Relaxed structures from a DFT study of interstitial H near the interface of Al2O3 on Si(001)

They can include metastable forms and reference structures, such as a clean host or a free molecule. Learned potentials proposed many of the starting structures, and made any amorphous part.

A periodic cell (Al108H9O186Si208, net moment 1 μB), relaxed in HSE06:
511
Lattice="10.8885 10.8885 0 -10.8885 10.8885 0 0.0498 0.3116 31.9149" pbc="T T T"
O 1.418 4.232 0.083
O -6.9 7.094 0.111
O 4.013 7.096 0.125
O 1.424 15.15 0.062
Si 0.214 5.294 0.54
Si -5.815 5.935 0.527
Si 5.09 5.929 0.536
Si -4.899 10.437 0.503
Si 6 10.428 0.503
Si -2.526 13.481 0.549
Si 0.211 16.197 0.534
Si -2.524 2.588 0.55
Si -0.203 0.463 0.682
Si 2.536 3.186 0.723
Si -7.879 8.256 0.725
Si 3.019 8.254 0.725
Si -3.172 8.783 0.653
Si 7.727 8.773 0.665
Si -0.205 11.357 0.678
Si 2.535 14.098 0.703
Si -4.126 6.992 1.824
Si 1.36 6.966 1.811
Si -4.027 12.236 1.84
Si 6.864 12.231 1.84
Si 1.358 17.857 1.819
Si -1.348 4.176 1.885
Si 6.782 6.985 1.85
Si -1.41 9.722 1.882
Si 9.484 9.718 1.894
Si -1.344 15.069 1.883
Si 1.408 1.556 1.986
Si 4.091 4.348 1.985
Si -6.598 9.679 2
Si 4.296 9.68 1.998
Si 1.411 12.468 1.959
Si 4.09 15.24 1.983
Si -2.735 5.605 3.138
Si 0.016 8.332 3.167
Si -8.058 11.048 3.246
Si 2.833 11.077 3.208
Si -5.382 13.737 3.158
Si 5.506 13.734 3.151
Si -2.703 16.492 3.174
Si 0.021 19.218 3.186
Si -0.014 2.87 3.338
Si 2.692 5.668 3.312
Si -0.01 13.762 3.329
Si 2.693 16.557 3.315
Si -5.366 8.277 3.376
Si 5.524 8.276 3.384
Si -2.694 11.041 3.355
Si 8.195 11.039 3.358
Si -4.047 4.225 4.542
Si -1.388 6.977 4.516
Si 1.403 9.722 4.51
Si 1.372 4.261 4.648
Si -9.477 9.68 4.562
Si -6.743 12.438 4.603
Si 4.146 12.434 4.596
Si -4.045 15.115 4.552
Si 1.372 15.146 4.647
Si -1.342 17.856 4.568
Si -1.335 1.511 4.697
Si -6.796 6.966 4.677
Si 4.087 6.962 4.68
Si 6.871 9.649 4.711
Si -4.025 9.654 4.703
Si -1.337 12.407 4.688
Si -0.063 5.621 5.904
Si 2.742 8.412 5.921
Si 0.066 0.133 5.972
Si -2.708 2.903 5.987
Si 2.758 2.883 5.976
Si -5.405 5.567 5.95
Si 5.486 5.575 5.96
Si -8.147 8.344 5.992
Si -2.658 8.296 6.009
Si 8.24 8.292 6.02
Si 0.064 11.029 5.961
Si -5.408 11.059 5.994
Si 5.48 11.055 5.992
Si -2.706 13.792 5.99
Si 2.764 13.771 5.966
Si 0.014 16.513 5.978
Si 1.132 7.222 7.086
Si 1.414 1.5 7.337
Si -1.336 4.257 7.343
Si -4.048 6.93 7.33
Si 6.85 6.925 7.342
Si -6.777 9.692 7.346
Si -1.311 9.7 7.33
Si 4.106 9.691 7.349
Si 9.607 9.672 7.346
Si 1.409 12.396 7.327
Si -6.696 15.057 7.321
Si -1.331 15.141 7.344
Si 4.129 15.12 7.324
Si 1.394 17.86 7.346
Si -4.032 12.403 7.356
Si 6.843 12.414 7.356
H 2.105 6.287 7.999
Si 0.039 2.869 8.682
Si -2.687 5.598 8.713
Si -5.403 8.312 8.686
Si 5.487 8.308 8.686
Si -0.004 8.387 8.725
Si -8.13 11.032 8.719
Si -2.659 11.048 8.692
Si 2.753 11.04 8.709
Si 8.238 11.04 8.692
Si -5.38 13.745 8.716
Si 0.035 13.756 8.687
Si 5.475 13.777 8.701
Si -2.675 16.482 8.724
Si 2.778 16.485 8.683
Si 0.056 19.219 8.72
Si 3.043 5.341 8.949
Si -1.32 6.975 10.049
Si -4.013 9.665 10.036
Si 6.875 9.667 10.038
Si -6.76 12.391 10.047
Si 4.124 12.401 10.038
Si 1.409 15.12 10.029
Si -1.309 1.51 10.085
Si -4.039 4.231 10.065
Si 1.405 4.167 10.095
Si -6.749 6.943 10.064
Si 4.217 6.946 10.139
Si -9.488 9.678 10.098
Si 1.41 9.676 10.089
Si -1.308 12.394 10.085
Si -4.026 15.114 10.075
Si -1.317 17.873 10.057
Si -2.704 2.862 11.436
Si -5.349 5.614 11.44
Si 0.058 5.617 11.37
Si -8.119 8.294 11.423
Si -2.668 8.319 11.44
Si 2.771 8.289 11.424
Si 8.22 8.321 11.448
Si -5.356 11.057 11.369
Si 5.529 11.065 11.361
Si -8.13 13.698 11.433
Si -2.695 13.744 11.444
Si 2.75 13.739 11.389
Si 0.054 16.502 11.37
Si 0.039 0.142 11.481
Si 0.041 11.025 11.473
Si -5.3 16.493 11.489
Si -1.335 4.289 12.701
Si -6.694 9.679 12.676
Si 4.198 9.682 12.67
Si -6.711 15.061 12.701
Si 4.168 15.068 12.692
Si -1.333 15.178 12.707
Si 1.395 6.93 12.785
Si -1.356 9.681 12.846
Si -9.474 12.378 12.846
Si -4.048 12.371 12.834
Si 1.415 12.404 12.81
Si 6.838 12.374 12.829
Si 1.391 17.82 12.782
Si -3.976 6.961 12.851
Si 9.531 9.684 12.852
Si -3.944 17.849 12.887
Si 2.837 5.514 14.012
Si 2.832 16.406 14.011
Si -0.04 2.938 14.06
Si -5.351 8.416 14.105
Si 5.541 8.418 14.106
Si -8.014 10.968 14.082
Si 2.873 10.987 14.058
Si -0.037 13.826 14.058
Si -2.597 5.567 14.222
Si -0.001 8.274 14.161
Si -5.424 13.751 14.175
Si 5.459 13.755 14.164
Si -2.576 16.452 14.247
Si 0 19.162 14.166
Si -2.727 11.035 14.271
Si 8.158 11.039 14.272
Si -6.724 6.962 15.264
Si 4.166 6.964 15.262
Si 1.45 4.186 15.36
Si -9.437 9.653 15.375
Si 1.455 9.665 15.355
Si 1.452 15.073 15.361
Si -1.385 1.654 15.519
Si -1.381 12.541 15.517
Si -4.034 15.082 15.534
Si 6.849 15.083 15.525
Si -6.777 12.361 15.559
Si 4.111 12.364 15.551
Si -1.279 6.94 15.678
Si -4.108 9.685 15.709
Si 6.779 9.687 15.71
Si -1.267 17.829 15.692
Si -10.415 11.485 16.397
Si 0.477 11.486 16.396
Si -5.177 5.899 16.642
Si 5.713 5.902 16.642
Si 2.684 8.129 16.613
Si -8.726 13.169 16.561
Si 2.166 13.17 16.562
Si 2.686 19.009 16.625
Si 0.528 5.801 16.756
Si 0.534 16.685 16.763
Si -2.903 8.104 17.022
Si -2.921 13.611 17.045
Si 7.964 13.614 17.042
Si -2.901 18.994 17.023
O 1.58 7.013 17.145
Si -5.281 11.321 17.089
Si 5.606 11.322 17.086
O 1.593 17.886 17.165
O -4.026 6.913 17.277
O -4.024 17.804 17.278
O -3.909 12.268 17.507
O 6.974 12.272 17.504
H 0.157 0.311 17.826
H 4.938 5.346 17.767
O -7.29 8.708 17.806
O 3.591 8.712 17.8
H 0.166 11.193 17.824
H 4.94 16.227 17.767
O 2.18 2.355 18.222
O 0.44 5.044 18.206
O 2.185 13.241 18.224
O 0.438 15.923 18.21
O -2.362 8.756 18.39
O 8.527 8.758 18.391
O -2.6 3.345 18.471
O -2.593 14.228 18.475
O -5.682 11.267 18.723
O 5.204 11.267 18.72
Al 1.064 3.625 19.247
Al 1.069 14.512 19.25
O -9.4 10.031 19.291
O 1.489 10.03 19.29
Al -9.276 11.74 19.282
Al 1.615 11.739 19.282
Al -3.856 11.777 19.406
Al 7.03 11.777 19.404
Al -7.157 8.262 19.463
Al 3.73 8.264 19.456
O 2.498 4.665 19.607
O -5.458 7.605 19.623
O 5.428 7.606 19.617
O -2.1 11.494 19.606
O 8.786 11.494 19.605
O 2.504 15.555 19.603
O 0.347 2.05 19.684
O 0.35 12.937 19.684
Al 1.16 6.043 19.755
O -5.482 15.588 19.83
O 5.412 15.587 19.832
Al 1.163 16.931 19.753
O -2.969 5.608 19.865
Al -2.239 9.631 19.93
Al 8.648 9.633 19.931
O -2.97 16.496 19.862
O 2.245 7.472 20
O 2.246 18.361 20.006
Al -3.25 3.771 20.144
Al -4.629 6.147 20.056
O -0.197 7.2 20.099
Al -3.245 14.659 20.144
Al -4.632 17.035 20.051
O -0.197 18.087 20.095
O -3.975 10.164 20.309
O 6.91 10.164 20.307
O -4.302 13.184 20.312
O 6.584 13.183 20.312
Al 0.856 8.777 20.359
Al -6.439 11.102 20.405
Al 4.45 11.101 20.404
Al 0.856 19.666 20.358
O -7.985 11.943 20.495
O 2.904 11.941 20.496
Al -1.053 1.597 20.628
Al 3.902 4.423 20.586
O 0.276 4.672 20.574
Al -1.051 12.485 20.628
Al 3.906 15.311 20.586
O 0.286 15.559 20.579
Al -1.767 6.627 20.705
O -6.597 9.409 20.689
O 4.289 9.407 20.686
Al -1.768 17.518 20.701
O -0.721 9.618 20.812
O -0.722 20.506 20.811
Al -4.86 8.721 20.966
Al 6.026 8.719 20.965
O -2.812 8.102 21.084
O -2.812 18.992 21.082
O -1.818 3.125 21.158
O -1.814 14.015 21.159
O -6.749 13.916 21.635
O 4.14 13.916 21.634
O -4.769 6.598 21.802
O 6.118 6.602 21.798
O -5.651 11.618 21.914
O 5.234 11.618 21.916
O -0.271 0.922 22.04
O 3.414 5.49 22.016
O -0.271 11.811 22.041
O 3.416 16.377 22.016
Al -0.448 4.434 22.144
O 1.376 9.197 22.116
Al -8.07 12.786 22.054
Al 2.822 12.783 22.056
Al -5.029 13.385 22.062
Al 5.859 13.383 22.063
O -3.951 14.938 22.053
O 6.936 14.937 22.055
Al -0.448 15.325 22.144
O 1.376 20.086 22.116
O -1.799 5.687 22.232
O -1.799 16.577 22.228
O 1.538 3.108 22.382
O 1.541 13.992 22.385
Al -0.244 10.028 22.52
Al -0.244 20.917 22.519
O -4.669 9.135 22.732
O 6.217 9.135 22.731
Al 4.662 6.46 22.759
Al 4.663 17.347 22.761
Al -2.68 8.438 22.887
Al 8.209 8.438 22.886
Al -4.218 10.928 22.906
Al 6.669 10.927 22.906
O -3.518 12.555 22.908
O 7.368 12.554 22.908
Al -2.557 3.115 22.965
Al 2.178 4.637 22.981
Al -2.556 14.004 22.965
Al 2.178 15.524 22.981
Al -3.66 5.569 23.099
O 0.725 5.597 23.054
Al -3.66 16.458 23.097
O 0.725 16.485 23.057
O -0.892 8.297 23.184
O 8.35 10.21 23.25
O -0.892 19.186 23.184
O -6.9 7.96 23.258
O 3.987 7.96 23.257
O -2.537 10.21 23.252
O -8.712 11.766 23.321
O 2.178 11.763 23.322
O -0.812 3.161 23.433
Al -8.458 8.759 23.408
Al 2.429 8.758 23.41
O -0.81 14.051 23.433
Al 0.435 1.801 23.501
Al 0.438 12.691 23.5
Al 0.02 6.984 23.945
Al 0.021 17.874 23.946
O -3.23 7.144 23.958
O -5.59 13.617 23.969
O 5.296 13.615 23.97
O 5.493 16.45 23.995
O -5.395 16.45 23.991
O -3.231 18.033 23.956
O -0.139 10.815 24.243
O -0.141 21.705 24.242
O -2.92 4.346 24.304
Al -5.905 9.173 24.273
Al 4.982 9.173 24.273
O -2.919 15.236 24.302
O 2.992 4.14 24.443
O 2.992 15.028 24.444
O -5.157 10.823 24.49
O 5.73 10.822 24.491
O 1.471 7.83 24.574
O 1.472 18.72 24.573
O -7.686 9.747 24.719
O 3.201 9.745 24.722
Al -6.131 15.087 24.708
Al 4.757 15.086 24.709
Al -1.752 10.473 24.836
Al 9.134 10.474 24.834
Al -8.738 11.324 25.077
Al 2.148 11.323 25.078
Al -5.803 12.307 25.087
Al 5.083 12.306 25.088
O 1.054 2.049 25.284
O 1.053 12.938 25.284
O -0.618 6.146 25.357
O -0.619 17.038 25.358
Al -2.007 5.062 25.589
Al -3.487 7.678 25.646
Al 7.401 7.678 25.644
O -5.175 8.29 25.643
O 5.712 8.289 25.643
Al -2.008 15.953 25.588
O -2.33 9.038 25.696
O 8.557 9.039 25.694
O -7.435 12.452 25.677
O 3.452 12.451 25.68
Al 2.337 3.138 25.847
Al 2.336 14.026 25.848
Al 2.009 8.437 26.194
O -2.344 11.477 26.188
O 8.543 11.478 26.186
Al 2.009 19.326 26.193
O -3.154 6.099 26.44
O -9.441 10.221 26.437
O 1.446 10.22 26.438
O -3.157 16.987 26.438
O -6.379 15.228 26.484
O 4.507 15.226 26.484
O 1.859 4.884 26.605
O -5.011 12.893 26.567
O 5.877 12.892 26.568
O 1.856 15.772 26.603
O -1.013 4.222 26.81
O 3.477 7.432 26.755
O -1.014 15.112 26.808
O 3.477 18.32 26.753
Al 0.284 5.746 26.92
Al 0.282 16.636 26.921
Al 3.417 5.7 27.063
Al 3.413 16.588 27.06
O 0.807 7.52 27.18
Al -3.532 12.251 27.186
Al 7.357 12.251 27.186
O 0.808 18.409 27.179
Al -5.691 8.111 27.417
Al 5.198 8.112 27.417
Al -2.656 9.755 27.353
Al 8.231 9.756 27.351
O -3.634 8.287 27.667
O 7.254 8.287 27.666
Al -10.47 10.862 27.744
Al 0.418 10.862 27.745
O -8.121 13.76 27.714
Al -6.146 13.752 27.686
O 2.766 13.761 27.716
Al 4.741 13.751 27.686
O -0.946 9.727 27.942
O -0.946 20.616 27.939
Al -1.214 2.982 27.994
Al -1.214 13.871 27.992
Al -3.265 6.589 28.163
O -3.828 10.882 28.226
O 7.06 10.882 28.225
O -2.923 13.535 28.173
O 7.966 13.535 28.174
Al -3.266 17.478 28.161
O -0.266 1.525 28.327
O -5.225 6.541 28.257
O 5.663 6.541 28.258
O -0.267 12.414 28.326
O -6.19 9.422 28.383
O 4.699 9.422 28.383
O -1.448 6.894 28.533
Al -0.243 8.139 28.474
O -1.448 17.783 28.526
Al -0.244 19.028 28.472
O 0.511 5.235 28.683
O 0.511 16.126 28.683
Al 1.912 4.202 28.793
O 3.333 5.272 28.835
O -6.446 12.242 28.787
O 4.442 12.241 28.79
Al 1.911 15.091 28.796
O 3.331 16.161 28.832
O -9.086 10.954 28.938
O 1.802 10.954 28.938
Al -8.174 12.438 28.949
Al 2.714 12.438 28.951
O -5.272 14.668 28.959
O 5.616 14.667 28.958
Al -5.427 10.749 29.13
Al 5.463 10.748 29.131
O -2.92 5.227 29.287
O -2.921 16.118 29.285
Al 5.012 5.401 29.417
Al 5.01 16.288 29.412
Al -3.588 14.529 29.53
Al 7.299 14.528 29.532
Al -1.07 5.415 29.619
Al -1.072 16.306 29.617
O -0.986 3.516 29.678
O -0.987 14.406 29.676
O 1.653 2.72 29.856
O 0.557 8.612 29.872
O 1.65 13.608 29.857
O 0.556 19.502 29.87
Al -0.02 2.092 30.168
Al -0.024 12.98 30.166
Al -9.494 9.961 30.38
Al 1.397 9.959 30.381
O -5.188 10.914 30.848
O 5.71 10.906 30.849
O -10.487 11.349 31.038
O 0.399 11.347 31.034
O -5.375 16.462 31.038
O 5.503 16.462 31.034
O -0.603 6.009 31.174
H -2.698 8.721 31.186
H 8.205 8.701 31.202
O -3.355 14.066 31.158
O 7.536 14.062 31.158
O -0.614 16.908 31.173
O -8.299 9.626 31.524
O 2.598 9.617 31.517
H 3.385 13.778 31.534
H -7.51 13.747 31.554
O -1.104 2.004 31.889
O -1.107 12.897 31.884
